Relaxed crystal structures

ScMn2SiC (Cmcm), relaxed in r2SCAN:
{"group": "Cmcm", "cell": {"a": 3.521, "b": 10.497, "c": 6.903}, "sites": [["Sc", "4c", 0, 0.4629, 0.25], ["Mn", "8f", 0, 0.1668, 0.0588], ["Si", "4c", 0, 0.7403, 0.25], ["C", "4a", 0, 0, 0]]}
